Relaxed point defects in Cu3NbSe2S2 (Cmm2)

Each is one defect in a periodic cell, named by the atoms that it adds and removes. Nearby atoms may have rearranged, and its site needn't be the most stable one. Unless it was free, the lattice is the bulk crystal's, which may come from another functional.

Se in place of one Nb atom (Cu18Nb5S12Se13, charge -2, atomic moments summing to 0.8 μB), relaxed in r2SCAN:
48
Lattice="0 8.0042 -5.5685 0 -8.0042 -5.5685 -11.645 4.0021 0" pbc="T T T"
Cu -0.032 0.029 -10.876
S -7.819 1.87 -9.784
S -3.886 2.117 -9.771
Cu -9.967 1.46 -9.046
Cu -1.868 -1.975 -8.631
Cu -1.843 1.956 -8.593
Cu -5.851 2.033 -8.517
Cu -9.877 6.084 -8.546
Nb -7.747 0.005 -8.395
Nb -3.872 3.984 -8.402
Se -11.261 3.142 -7.618
Se -1.954 0.045 -7.117
Se -1.875 -3.94 -7.001
Se -9.765 -0.031 -7.037
Se -5.715 0.051 -7.014
Se -5.906 4.005 -7.023
Se -1.88 3.972 -7.017
Se -9.78 8.082 -7.014
Se -9.486 4.474 -6.736
Cu -3.878 -3.989 -5.583
Cu -7.74 0.034 -5.588
Cu -3.882 4.019 -5.59
Cu -7.773 8.002 -5.594
Cu -0.01 0.117 -5.457
S -0.177 5.881 -4.598
S -0.009 -5.998 -4.288
S -3.874 -2.11 -4.163
S -7.812 -1.852 -4.188
S -7.765 1.924 -4.18
S -3.871 2.139 -4.162
S -3.891 5.908 -4.206
S -7.739 6.116 -4.174
S -0.013 -1.817 -4.085
S -0.041 1.935 -4.063
Cu -5.846 -2 -2.939
Cu -5.819 2.026 -2.9
Cu -9.676 2.085 -2.853
Cu -9.669 5.977 -2.875
Cu -5.793 6.036 -2.904
Cu -1.967 -1.972 -2.823
Nb -7.784 0.021 -2.834
Cu -1.98 2.012 -2.806
Nb -3.872 4.045 -2.827
Nb -0.024 0.038 -2.705
Se -5.754 0 -1.453
Se -2.048 0.023 -1.355
Se -9.641 4.036 -1.357
Se -5.897 4.032 -1.432

Se in place of one Nb atom (Cu18Nb5S12Se13, charge -4, atomic moments summing to 0.8 μB), loosely relaxed in r2SCAN:
48
Lattice="0 8.0042 -5.5685 0 -8.0042 -5.5685 -11.645 4.0021 0" pbc="T T T"
Cu -0.105 -0.062 -10.514
S -7.687 1.995 -9.946
S -3.887 2.079 -9.765
Cu -9.878 2.081 -9.438
Cu -5.865 2.011 -8.56
Cu -9.899 5.989 -8.581
Cu -1.263 -1.14 -8.544
Cu -1.86 1.873 -8.523
Nb -3.891 3.947 -8.402
Nb -8.017 0.205 -8.316
Se -5.847 0.072 -7.074
Se -9.653 2.166 -7.058
Se -9.819 8.021 -7.063
Se -1.963 -3.963 -6.983
Se -5.937 3.965 -7.02
Se -1.917 3.994 -7.011
Se -2.129 0.129 -6.876
Se -9.778 -0.554 -6.713
Se -9.544 4.529 -6.717
Cu -3.95 -4.045 -5.592
Cu -0.084 0.199 -5.634
Cu -3.948 4.041 -5.583
Cu -7.801 8.086 -5.584
Cu -7.704 -0.194 -5.548
S -0.251 5.79 -4.572
S -0.055 -5.999 -4.283
S -3.922 -2.149 -4.176
S -0.095 -1.809 -4.234
S -7.766 1.806 -4.189
S -4.027 5.925 -4.223
S -7.855 6.279 -4.172
S -7.769 -1.982 -4.102
S -0.078 1.939 -4.08
S -3.926 2.173 -4.145
Cu -9.768 1.977 -3
Cu -5.946 6.112 -2.954
Cu -5.824 -2.028 -2.87
Cu -2.001 -1.996 -2.885
Cu -5.856 2.02 -2.877
Cu -9.695 5.893 -2.919
Nb -7.793 -0.055 -2.815
Nb -0.064 0.008 -2.804
Cu -2.025 2.032 -2.809
Nb -3.921 4.106 -2.83
Se -9.658 3.896 -1.509
Se -5.969 4.057 -1.456
Se -5.756 -0.007 -1.424
Se -2.071 -0.002 -1.422

Cu in place of one S atom (Cu19Nb6S11Se12, charge +1), relaxed in r2SCAN:
48
Lattice="0 8.0042 -5.5685 0 -8.0042 -5.5685 -11.645 4.0021 0" pbc="T T T"
S -7.777 1.892 -9.751
S -11.641 2.113 -9.712
S -3.9 2.139 -9.74
Cu -1.939 -2.005 -8.464
Cu -9.699 2.01 -8.46
Cu -5.844 2.032 -8.451
Nb -7.766 0.009 -8.388
Nb -0.001 0.018 -8.413
Cu -2.026 2.011 -8.427
Nb -3.903 4.04 -8.395
Cu -9.629 6.02 -8.443
Se -1.85 -4.004 -6.971
Se -9.793 0.01 -6.981
Se -5.746 0.021 -7.002
Se -1.998 0.003 -7.03
Se -9.651 4.02 -7.032
Se -5.902 4.027 -6.986
Se -1.853 4.003 -7.033
Se -9.799 8.011 -7.036
Cu 0 7.819 -5.666
Cu -3.889 -3.977 -5.57
Cu -7.76 0.047 -5.582
Cu -0.002 0.047 -5.609
Cu -3.87 4.002 -5.576
Cu -7.779 8.007 -5.584
Cu -0.016 -5.973 -4.411
S -3.904 -2.083 -4.182
S -0.002 -1.854 -4.233
S -7.761 -1.846 -4.192
S -7.754 1.937 -4.191
S -0.006 1.919 -4.195
S -3.879 2.125 -4.171
S -3.872 5.89 -4.179
S -7.765 6.13 -4.176
Cu -5.842 -1.964 -2.877
Cu -1.94 -1.996 -2.948
Nb -0.002 0.021 -2.858
Cu -9.71 2.016 -2.947
Cu -5.819 2.033 -2.891
Cu -1.942 2.011 -2.902
Cu -9.713 6.025 -2.907
Cu -5.815 6.019 -2.898
Nb -7.755 0.051 -2.838
Nb -3.875 4.01 -2.812
Se -5.755 0.031 -1.426
Se -2.007 -0.008 -1.437
Se -9.64 4.007 -1.439
Se -5.897 4.023 -1.427

Cu in place of one S atom (Cu19Nb6S11Se12, charge -1, atomic moments summing to 1.4 μB), loosely relaxed in r2SCAN:
48
Lattice="0 8.0042 -5.5685 0 -8.0042 -5.5685 -11.645 4.0021 0" pbc="T T T"
S -0.001 -1.897 -9.743
S -7.805 1.896 -9.736
S -3.894 2.133 -9.741
Nb -0.005 0.121 -8.48
Cu -5.857 2.035 -8.482
Cu -1.976 2.01 -8.475
Cu -9.685 6.023 -8.481
Cu -1.902 -1.996 -8.429
Nb -7.784 0.015 -8.384
Cu -9.744 2.016 -8.432
Nb -3.898 4.018 -8.386
Se -1.853 -4.018 -6.973
Se -9.795 -0.012 -6.983
Se -5.756 0.032 -7.011
Se -2.036 -0.004 -6.994
Se -9.621 4.007 -6.993
Se -5.916 4.027 -6.99
Se -1.865 3.996 -7.023
Se -9.783 8.004 -7.03
Cu -3.887 -3.991 -5.57
Cu -7.762 0.013 -5.577
Cu -0.007 -0.031 -5.629
Cu -3.877 4.023 -5.575
Cu -7.781 8.024 -5.579
Cu -0.011 -5.88 -4.401
S -3.89 -2.1 -4.182
S -7.766 -1.86 -4.175
S -7.755 1.911 -4.188
S -0.01 1.885 -4.205
S -11.643 2.092 -4.211
S -3.877 2.137 -4.176
S -3.85 5.898 -4.165
S -7.76 6.138 -4.178
Cu -5.825 -1.97 -2.894
Cu -1.939 -2.01 -2.919
Nb -0.002 -0.011 -2.868
Cu -9.701 2.006 -2.921
Cu -5.816 2.032 -2.899
Cu -1.939 1.997 -2.905
Cu -9.717 6.011 -2.921
Cu -5.805 6.033 -2.914
Nb -7.754 0.025 -2.824
Nb -3.862 4.018 -2.812
Se -9.644 4.011 -1.452
Se -5.742 0.029 -1.421
Se -1.998 -0.004 -1.444
Se -5.894 4.033 -1.439
Cu 0.001 -0.026 -0.059

Cu in place of one S atom (Cu19Nb6S11Se12, charge -3), loosely relaxed in r2SCAN:
48
Lattice="0 8.0042 -5.5685 0 -8.0042 -5.5685 -11.645 4.0021 0" pbc="T T T"
S -0.002 -1.898 -9.731
S -7.838 1.906 -9.709
S -3.911 2.124 -9.728
Cu -9.712 6.048 -8.554
Cu -5.877 2.043 -8.476
Cu -1.953 2.013 -8.546
Nb -11.643 4.203 -8.536
Cu -1.869 -1.999 -8.394
Nb -7.806 0.018 -8.366
Cu -9.785 2.007 -8.388
Nb -3.915 4.008 -8.358
Se -1.836 -4.054 -6.957
Se -9.824 -0.058 -6.959
Se -5.76 0.035 -7.004
Se -2.042 -0.015 -6.988
Se -9.613 3.997 -6.982
Se -5.956 4.049 -6.971
Se -1.869 3.955 -7.026
Se -9.776 7.985 -7.04
Cu -0.008 -0.07 -5.672
Cu -3.875 -4.011 -5.556
Cu -7.774 0.008 -5.565
Cu -3.895 4.059 -5.563
Cu -7.764 8.052 -5.563
Cu -0.018 -5.808 -4.416
S -3.877 -2.112 -4.173
S -7.763 -1.854 -4.169
S -7.749 1.911 -4.184
S 0.001 1.888 -4.23
S -11.64 2.022 -4.218
S -3.869 2.145 -4.19
S -7.755 6.144 -4.181
S -3.832 5.904 -4.137
Cu -5.807 -1.956 -2.893
Cu -1.925 -2.039 -2.904
Nb -0.001 -0.037 -2.922
Cu -9.702 1.991 -2.921
Cu -5.807 2.038 -2.907
Cu -1.93 1.989 -2.94
Cu -9.713 5.988 -2.943
Cu -5.808 6.028 -2.914
Nb -7.725 0.023 -2.8
Nb -3.852 4.015 -2.794
Se -1.983 -0.002 -1.466
Se -9.667 4.002 -1.457
Se -5.705 0.047 -1.391
Se -5.896 4.036 -1.428
Cu -0.01 0.071 -0.06

Cu in place of one S atom (Cu19Nb6S11Se12, charge -2, atomic moments summing to 0.7 μB), loosely relaxed in r2SCAN:
48
Lattice="0 8.0042 -5.5685 0 -8.0042 -5.5685 -11.645 4.0021 0" pbc="T T T"
S -3.934 2.131 -9.767
S -0.011 -1.837 -9.714
S -7.846 1.904 -9.724
Cu -2.004 1.961 -8.587
Cu -9.664 5.996 -8.59
Nb -0.01 0.202 -8.458
Cu -5.887 2.055 -8.49
Cu -1.906 -1.956 -8.395
Nb -7.802 0.021 -8.378
Cu -9.772 2.033 -8.381
Nb -3.916 4.004 -8.388
Se -1.867 3.924 -7.061
Se -9.776 7.959 -7.07
Se -1.851 -4.02 -6.972
Se -9.802 -0.037 -6.963
Se -5.756 0.05 -7.023
Se -5.928 4.048 -6.985
Se -2.057 -0.005 -6.939
Se -9.613 4.013 -6.946
Cu -3.89 -3.992 -5.579
Cu -0.012 -0.084 -5.621
Cu -7.751 0.023 -5.577
Cu -3.868 4.031 -5.583
Cu -7.79 8.031 -5.576
Cu -0.014 -5.838 -4.398
S -3.87 -2.107 -4.183
S -7.731 -1.857 -4.194
S -7.741 1.914 -4.184
S -0.009 1.871 -4.19
S -11.638 2.051 -4.186
S -3.867 2.144 -4.18
S -3.839 5.906 -4.169
S -7.761 6.143 -4.176
Cu -5.795 -1.955 -2.902
Cu -1.929 -2.045 -2.898
Nb -0.003 -0.034 -2.862
Cu -9.692 1.993 -2.915
Cu -5.803 2.037 -2.898
Cu -1.938 1.989 -2.9
Cu -9.715 5.995 -2.918
Cu -5.799 6.043 -2.921
Nb -7.722 0.018 -2.821
Nb -3.851 4.026 -2.816
Se -5.722 0.04 -1.401
Se -2.004 -0.02 -1.447
Se -9.642 3.999 -1.449
Se -5.892 4.045 -1.449
Cu -0.002 0.025 -0.046

Cu in place of one Se atom (Cu19Nb6S12Se11, charge +1), relaxed in r2SCAN:
48
Lattice="0 8.0042 -5.5685 0 -8.0042 -5.5685 -11.645 4.0021 0" pbc="T T T"
Cu -11.637 4.011 -11.124
S -0.009 -1.855 -9.717
S -7.754 1.885 -9.722
S -0.023 1.871 -9.711
S -3.883 2.113 -9.705
Cu -9.706 1.911 -8.545
Cu -9.719 6.118 -8.547
Cu -1.927 -2.015 -8.421
Nb -7.736 -0.007 -8.358
Cu -5.819 1.998 -8.423
Cu -1.952 2 -8.426
Nb -11.644 4.007 -8.365
Nb -3.898 4.003 -8.354
Se -1.845 -4.019 -6.968
Se -9.777 0.025 -6.989
Se -5.734 -0.002 -6.957
Se -1.982 -0.008 -6.976
Cu -9.501 4.019 -7.02
Se -5.935 4.007 -6.964
Se -1.875 4.003 -6.967
Se -9.777 7.986 -6.98
Cu -7.764 0.014 -5.55
Cu -3.864 -4.009 -5.543
Cu -11.617 3.998 -5.545
Cu -3.889 4.018 -5.546
Cu -7.755 7.987 -5.55
S -7.76 -1.881 -4.153
S -7.747 1.899 -4.152
S -11.622 2.126 -4.173
S -3.863 2.121 -4.163
S -11.617 5.871 -4.18
S -3.878 -2.123 -4.148
S -3.863 5.892 -4.139
S -7.739 6.107 -4.147
Cu -5.816 -1.993 -2.864
Cu -1.937 -2.009 -2.878
Cu -9.687 2.007 -2.884
Cu -5.797 2.003 -2.878
Cu -1.927 1.987 -2.889
Cu -9.685 6.002 -2.887
Cu -5.799 5.997 -2.863
Nb -7.737 0.012 -2.788
Nb -11.624 3.999 -2.793
Nb -3.862 3.997 -2.792
Se -5.728 0.006 -1.394
Se -1.995 -0.006 -1.408
Se -9.611 4.007 -1.401
Se -5.877 3.995 -1.402

Cu in place of one Se atom (Cu19Nb6S12Se11, charge -1, atomic moments summing to 1.4 μB), loosely relaxed in r2SCAN:
48
Lattice="0 8.0042 -5.5685 0 -8.0042 -5.5685 -11.645 4.0021 0" pbc="T T T"
Cu -0.038 0.007 -11.084
S -0.008 -1.887 -9.733
S -7.766 1.888 -9.723
S -0.01 1.901 -9.729
S -3.873 2.11 -9.723
Cu -1.936 -1.957 -8.452
Cu -5.82 1.987 -8.461
Nb -7.762 -0.009 -8.381
Cu -9.669 2.018 -8.442
Cu -1.939 1.971 -8.45
Nb -3.889 3.991 -8.369
Cu -9.67 5.997 -8.441
Nb -11.546 4.008 -8.294
Se -1.85 -3.994 -6.99
Se -9.767 0.03 -6.982
Se -5.739 -0.008 -6.989
Se -2.018 0.003 -6.956
Se -5.933 4 -6.992
Se -1.876 3.991 -6.973
Se -9.764 7.976 -6.982
Cu -9.477 4.006 -6.938
Cu -3.857 -4.013 -5.561
Cu -7.761 -0.007 -5.566
Cu -3.898 4.022 -5.564
Cu -7.759 8.001 -5.567
Cu -11.552 4.005 -5.547
S -3.867 -2.129 -4.159
S -7.762 1.904 -4.172
S -11.619 2.132 -4.156
S -3.867 2.13 -4.169
S -11.621 5.87 -4.151
S -3.876 5.898 -4.162
S -7.767 6.099 -4.168
S -7.76 -1.889 -4.15
Cu -5.812 -1.993 -2.894
Cu -1.93 -2.022 -2.87
Cu -9.695 2.007 -2.86
Cu -5.809 2.016 -2.895
Cu -1.936 1.993 -2.878
Cu -9.697 5.998 -2.851
Cu -5.818 5.995 -2.894
Nb -7.757 0.011 -2.814
Nb -11.643 3.998 -2.777
Nb -3.861 4.014 -2.809
Se -5.735 0.011 -1.421
Se -2.025 -0.009 -1.409
Se -9.633 4.001 -1.382
Se -5.882 4.004 -1.416

Cu in place of one Se atom (Cu19Nb6S12Se11, charge -3), relaxed in r2SCAN:
48
Lattice="0 8.0042 -5.5685 0 -8.0042 -5.5685 -11.645 4.0021 0" pbc="T T T"
Cu -0.086 -0.002 -11.039
S -7.791 1.906 -9.706
S -0.019 1.906 -9.737
S -11.642 2.109 -9.717
S -3.886 2.107 -9.736
Cu -1.931 -1.928 -8.479
Cu -1.949 1.931 -8.492
Cu -5.83 1.976 -8.478
Nb -7.767 -0.027 -8.407
Nb -3.911 3.994 -8.377
Cu -9.629 5.942 -8.367
Cu -9.626 2.067 -8.346
Nb -11.461 4.017 -8.235
Se -1.849 -3.981 -7
Se -9.762 0.032 -6.983
Se -5.733 -0.02 -7.01
Se -2.029 0.001 -6.965
Se -5.977 4.001 -7.018
Se -1.89 3.975 -6.992
Se -9.755 7.939 -6.975
Cu -9.421 4.013 -6.878
Cu -3.862 -4.008 -5.573
Cu -7.754 -0.021 -5.578
Cu -3.938 4.025 -5.583
Cu -7.743 8.037 -5.578
Cu -11.465 3.98 -5.54
S -3.879 -2.114 -4.17
S -7.776 1.939 -4.2
S -3.861 2.134 -4.188
S -3.875 5.9 -4.181
S -7.783 6.072 -4.198
S -7.774 -1.891 -4.142
S -11.605 2.138 -4.132
S -11.611 5.837 -4.139
Cu -5.823 -1.977 -2.91
Cu -1.935 -2.028 -2.87
Cu -5.817 2.043 -2.94
Cu -1.939 1.989 -2.876
Cu -5.824 5.98 -2.931
Nb -7.766 0.041 -2.837
Cu -9.689 2.017 -2.816
Nb -3.856 4.019 -2.824
Cu -9.689 5.975 -2.833
Nb -0.014 -0.011 -2.733
Se -5.732 0.04 -1.44
Se -2.081 -0.01 -1.41
Se -9.631 3.999 -1.352
Se -5.88 4.011 -1.433

Cu in place of one Se atom (Cu19Nb6S12Se11, charge -2, atomic moments summing to 0.7 μB), loosely relaxed in r2SCAN:
48
Lattice="0 8.0042 -5.5685 0 -8.0042 -5.5685 -11.645 4.0021 0" pbc="T T T"
Cu -0.051 -0.004 -11.019
S -7.74 1.89 -9.775
S -0.004 -1.891 -9.683
S -0.012 1.889 -9.682
S -3.853 2.111 -9.741
Cu -1.962 -1.915 -8.455
Cu -5.805 1.977 -8.506
Cu -9.586 2.138 -8.471
Cu -9.598 5.891 -8.477
Nb -7.769 0.003 -8.421
Cu -1.955 1.929 -8.436
Nb -3.891 3.992 -8.38
Nb -11.535 4.003 -8.201
Se -1.86 -3.982 -6.998
Se -5.745 -0.001 -7.021
Se -9.76 0.082 -7.012
Se -5.958 3.993 -7.031
Se -1.895 3.987 -6.969
Se -9.756 7.914 -7.004
Se -2.091 -0.003 -6.93
Cu -9.456 4.013 -6.883
Cu -3.859 -4.007 -5.571
Cu -7.765 0.024 -5.593
Cu -3.937 4.018 -5.575
Cu -7.756 7.986 -5.596
Cu -11.483 3.995 -5.524
S -3.855 -2.12 -4.169
S -7.729 -1.883 -4.201
S -7.781 1.921 -4.17
S -3.872 2.13 -4.173
S -3.892 5.897 -4.173
S -7.79 6.085 -4.18
S -11.605 2.148 -4.129
S -11.617 5.841 -4.13
Cu -5.802 -1.984 -2.924
Cu -1.929 -2.02 -2.858
Cu -5.82 2.02 -2.905
Cu -1.941 1.993 -2.868
Cu -5.839 5.987 -2.911
Nb -7.764 0.002 -2.845
Cu -9.696 2.001 -2.812
Nb -3.867 4.018 -2.818
Cu -9.7 6 -2.822
Nb -0.01 -0.006 -2.721
Se -5.737 0.007 -1.445
Se -2.055 -0.006 -1.379
Se -5.888 4.006 -1.422
Se -9.631 4.004 -1.34

Cu in place of one Nb atom (Cu19Nb5S12Se12, charge -4), loosely relaxed in r2SCAN:
48
Lattice="0 8.0042 -5.5685 0 -8.0042 -5.5685 -11.645 4.0021 0" pbc="T T T"
Cu -0.004 0.004 -10.954
S -7.799 1.933 -9.753
S -3.846 2.068 -9.752
Cu -5.823 1.999 -8.552
Cu -1.861 -1.87 -8.486
Cu -1.831 1.866 -8.478
Cu -9.811 2.131 -8.478
Cu -9.79 5.876 -8.483
Nb -7.825 0.064 -8.384
Nb -3.822 3.937 -8.384
Cu -11.643 3.99 -8.367
Se -1.871 -3.985 -7
Se -9.806 0.023 -6.978
Se -5.764 0.026 -7.021
Se -5.885 3.973 -7.022
Se -1.842 3.98 -6.978
Se -9.78 7.987 -6.996
Se -2.118 -0.001 -6.925
Se -9.535 4.004 -6.924
Cu -0.004 0.002 -5.686
Cu -3.871 -4.058 -5.578
Cu -7.772 -0.04 -5.575
Cu -3.877 4.039 -5.576
Cu -7.775 8.059 -5.578
S -11.635 -1.988 -4.266
S -0.013 5.995 -4.267
S -3.843 -2.162 -4.167
S -7.767 -1.925 -4.177
S -7.773 1.853 -4.157
S -0.014 1.877 -4.179
S -11.634 2.125 -4.177
S -3.876 2.149 -4.156
S -3.883 5.925 -4.178
S -7.806 6.163 -4.167
Cu -5.8 -2.043 -2.934
Cu -1.917 -2.025 -2.859
Cu -9.702 2 -2.861
Cu -5.825 2 -2.884
Cu -1.946 2.002 -2.863
Cu -9.733 6.029 -2.859
Cu -5.849 6.044 -2.934
Nb -7.784 -0.057 -2.818
Nb -0.002 0.001 -2.828
Nb -3.863 4.059 -2.818
Se -5.742 -0.022 -1.43
Se -1.991 -0.008 -1.405
Se -9.66 4.012 -1.404
Se -5.903 4.023 -1.431

Nb in place of one S atom (Cu18Nb7S11Se12, charge +1, atomic moments summing to 1.7 μB), loosely relaxed in r2SCAN:
48
Lattice="0 8.0042 -5.5685 0 -8.0042 -5.5685 -11.645 4.0021 0" pbc="T T T"
S -4.004 2.182 -9.751
S -0.03 -2.177 -9.557
S -7.821 1.913 -9.599
Cu -9.705 5.558 -9.468
Cu -1.867 1.946 -8.98
Nb -0.052 0.04 -8.686
Cu -5.874 2.062 -8.366
Cu -1.946 -2.007 -8.307
Cu -9.748 2.031 -8.318
Nb -3.86 3.991 -8.306
Cu -5.743 6.052 -8.279
Nb -7.783 0.036 -8.243
Se -9.702 4.214 -7.247
Se -1.987 0.12 -7.141
Se -1.763 3.868 -7.075
Se -5.929 -3.965 -6.932
Se -5.713 0.05 -6.934
Se -5.829 4.02 -6.85
Se -9.811 8.066 -6.915
Se -1.85 -4.029 -6.783
Se -9.795 0.039 -6.769
Se -5.799 8.031 -6.834
Cu -0.005 6.995 -5.831
Cu -11.624 4.122 -5.72
Nb -0.135 -6.238 -5.638
Cu -3.967 -3.9 -5.472
Cu -7.663 0.059 -5.453
Cu -3.764 3.956 -5.477
Cu -7.858 8.068 -5.45
S -7.56 -1.839 -4.158
S -0.004 1.966 -4.194
S -11.584 2.223 -4.245
S -3.848 5.843 -4.065
S -3.825 -2.067 -4.025
S -7.767 1.905 -4.035
S -3.845 2.102 -4.03
S -7.824 6.169 -4.036
Cu -1.785 -2.128 -2.897
Cu -9.765 1.941 -2.861
Nb -11.622 4.075 -2.866
Cu -5.838 1.992 -2.76
Cu -1.872 2.063 -2.817
Cu -5.818 6.033 -2.828
Cu -9.802 6.136 -2.784
Nb -7.795 -0.021 -2.703
Nb -3.879 3.987 -2.689
Se -1.951 0.101 -1.29
Se -9.747 4.211 -1.202

Nb in place of one S atom (Cu18Nb7S11Se12, charge +3, atomic moments summing to 1.7 μB), loosely relaxed in r2SCAN:
48
Lattice="0 8.0042 -5.5685 0 -8.0042 -5.5685 -11.645 4.0021 0" pbc="T T T"
S -3.975 2.148 -9.67
S -7.799 1.857 -9.623
Nb 0.001 -0.02 -8.671
Cu -2.043 2.026 -8.484
Cu -1.904 -2.046 -8.447
Cu -9.753 1.937 -8.423
Cu -9.585 6.047 -8.421
Nb -7.77 -0.015 -8.261
Cu -5.878 2.045 -8.328
Nb -3.921 4.034 -8.296
Se -1.935 0.032 -7.188
Se -9.706 4.032 -7.183
Se -1.828 3.959 -6.994
Se -9.814 7.996 -6.972
Se -5.897 -3.993 -6.912
Se -5.739 0.017 -6.915
Se -5.894 4.039 -6.857
Se -1.788 -4.014 -6.823
Se -9.846 -0.027 -6.823
Se -5.75 8.054 -6.849
Nb -0.012 -6.072 -6.009
Cu -11.643 11.192 -5.828
Cu -11.641 4.061 -5.726
Cu -3.925 -3.978 -5.464
Cu -7.708 0.032 -5.46
Cu -3.847 3.989 -5.471
Cu -7.804 8.006 -5.466
S -11.628 2.155 -4.264
S -11.644 5.919 -4.292
S -3.88 -2.081 -4.088
S -7.682 -1.834 -4.083
S -7.751 1.941 -4.092
S -3.83 2.126 -4.053
S -3.874 5.856 -4.072
S 0 5.86 -4.102
S -7.794 6.127 -4.062
Cu -1.845 -2.167 -3
Nb -0.009 0.038 -2.946
Cu -9.773 1.923 -2.941
Cu -1.836 2.089 -2.877
Cu -9.802 6.078 -2.882
Cu -5.794 2.024 -2.789
Cu -5.818 6.003 -2.795
Cu -5.792 -1.929 -2.733
Nb -7.731 0.059 -2.722
Nb -3.866 3.996 -2.692
Se -1.942 0.147 -1.334
Se -9.707 4.13 -1.349

Nb in place of one S atom (Cu18Nb7S11Se12, charge +5), loosely relaxed in r2SCAN:
48
Lattice="0 8.0042 -5.5685 0 -8.0042 -5.5685 -11.645 4.0021 0" pbc="T T T"
S -7.706 1.845 -9.73
S -3.951 2.129 -9.707
S -11.64 2.089 -9.644
Cu -9.607 2.237 -8.66
Nb -11.607 4.085 -8.452
Cu -1.95 -1.988 -8.436
Cu -5.853 2.016 -8.37
Nb -3.952 4.041 -8.377
Nb -7.802 0.001 -8.324
Cu -2.294 1.964 -8.168
Cu -9.724 6.014 -8.246
Se -1.888 -3.997 -6.982
Se -1.971 -0.011 -7.028
Se -9.673 3.948 -6.96
Se -5.961 4.037 -6.954
Se -1.918 4.015 -6.973
Se -5.807 0.005 -6.95
Se -9.825 8.01 -6.933
Se -9.927 -0.108 -6.812
Cu -0.077 7.664 -5.667
Cu -3.9 -3.98 -5.557
Cu -0.038 0.036 -5.59
Cu -3.932 4.058 -5.561
Cu -7.811 -0.045 -5.525
Cu -7.767 7.972 -5.527
Nb -9.827 -2.208 -5.343
S -3.946 -2.062 -4.159
S -7.78 -1.987 -4.155
S -0.13 -1.833 -4.218
S -7.812 1.857 -4.154
S -3.903 2.141 -4.18
S -11.639 5.896 -4.161
S -3.916 5.926 -4.138
S -7.802 6.138 -4.109
Cu -9.871 1.751 -3.122
Cu -2.018 -1.983 -2.88
Cu -5.842 1.999 -2.893
Cu -1.945 2.039 -2.93
Cu -5.856 6.025 -2.856
Cu -5.834 -1.962 -2.822
Nb -7.801 0.023 -2.757
Nb -0.019 0.014 -2.835
Nb -3.912 4.022 -2.813
Cu -9.727 5.989 -2.833
Se -5.786 0.019 -1.413
Se -2.019 0.031 -1.436
Se -9.515 3.924 -1.416
Se -5.924 3.995 -1.407

Nb in place of one S atom (Cu18Nb7S11Se12, charge -1, atomic moments summing to 1.6 μB), loosely relaxed in r2SCAN:
48
Lattice="0 8.0042 -5.5685 0 -8.0042 -5.5685 -11.645 4.0021 0" pbc="T T T"
S -3.934 2.218 -9.768
S -7.854 1.91 -9.67
S -0.018 -2.2 -9.586
Cu -1.797 2.08 -8.905
Cu -9.794 6.017 -8.929
Nb -0.01 0.098 -8.759
Cu -5.877 2.077 -8.47
Cu -1.935 -1.953 -8.34
Nb -7.8 0.041 -8.307
Cu -9.762 2.029 -8.311
Nb -3.874 4.027 -8.328
Se -1.991 0.156 -7.169
Se -9.688 4.153 -7.158
Se -9.838 7.975 -7.091
Se -5.924 -3.922 -6.961
Se -5.718 0.072 -7.014
Se -1.807 3.95 -7.047
Se -5.881 4.033 -6.912
Se -5.78 8.053 -6.87
Se -1.873 -3.94 -6.821
Se -9.773 0.027 -6.811
Cu -11.598 11.075 -5.79
Cu -0.021 0.111 -5.722
Cu -3.956 -3.865 -5.502
Cu -7.655 0.1 -5.514
Cu -3.808 3.994 -5.513
Cu -7.881 8.045 -5.524
Nb -0.02 -6.29 -5.422
S -11.627 2.223 -4.27
S -7.657 -1.8 -4.181
S -0.02 1.997 -4.21
S -3.845 -2.034 -4.059
S -7.739 1.96 -4.088
S -3.825 2.143 -4.052
S -3.857 5.894 -4.123
S -7.828 6.172 -4.109
Cu -1.819 -2.089 -2.907
Nb -0.007 0.084 -2.905
Cu -9.752 2.009 -2.885
Cu -5.832 6.049 -2.903
Cu -5.781 -1.933 -2.785
Nb -7.755 0.031 -2.771
Cu -5.804 2.036 -2.792
Cu -1.86 2.12 -2.79
Cu -9.796 6.127 -2.845
Nb -3.864 4.048 -2.729
Se -9.715 4.157 -1.324
Se -1.886 0.18 -1.232

Nb in place of one S atom (Cu18Nb7S11Se12, charge -3, atomic moments summing to 1.6 μB), loosely relaxed in r2SCAN:
48
Lattice="0 8.0042 -5.5685 0 -8.0042 -5.5685 -11.645 4.0021 0" pbc="T T T"
S -0.005 -1.924 -9.755
S -7.847 1.9 -9.701
S -3.959 2.146 -9.718
Nb -0.009 0.283 -8.639
Cu -1.995 2.04 -8.536
Cu -5.912 2.066 -8.451
Cu -9.673 6.07 -8.542
Cu -1.85 -1.975 -8.391
Cu -9.793 2.034 -8.401
Nb -7.813 0.013 -8.347
Nb -3.938 4.018 -8.345
Se -5.748 0.047 -7.006
Se -2.038 0.029 -7.019
Se -9.62 4.045 -7.03
Se -1.875 3.993 -7.032
Se -9.768 8.017 -7.038
Se -1.821 -4.067 -6.884
Se -9.809 -0.053 -6.906
Se -5.942 4.063 -6.924
Cu -0.005 -0.045 -5.708
Cu -7.784 8.05 -5.552
Cu -3.905 -3.988 -5.536
Cu -7.722 0.034 -5.548
Cu -3.863 4.071 -5.542
Nb -0.015 -5.665 -4.696
S -11.632 2.016 -4.282
S -3.912 -2.101 -4.163
S -7.707 1.934 -4.176
S -0.002 1.861 -4.239
S -3.847 2.172 -4.153
S -7.764 6.149 -4.163
S -7.711 -1.826 -4.148
S -3.818 5.926 -4.131
Cu -1.929 -2.056 -2.98
Cu -9.685 1.996 -2.974
Nb 0.001 -0.075 -2.943
Cu -1.898 1.992 -2.899
Cu -5.778 2.065 -2.878
Cu -9.738 5.999 -2.921
Cu -5.793 6.047 -2.92
Cu -5.802 -1.927 -2.837
Nb -7.704 0.051 -2.785
Nb -3.815 4.042 -2.767
Se -1.993 -0.045 -1.495
Se -9.654 3.986 -1.483
Se -5.699 0.072 -1.355
Se -5.888 4.056 -1.42
Cu -0.013 -0.1 -0.113
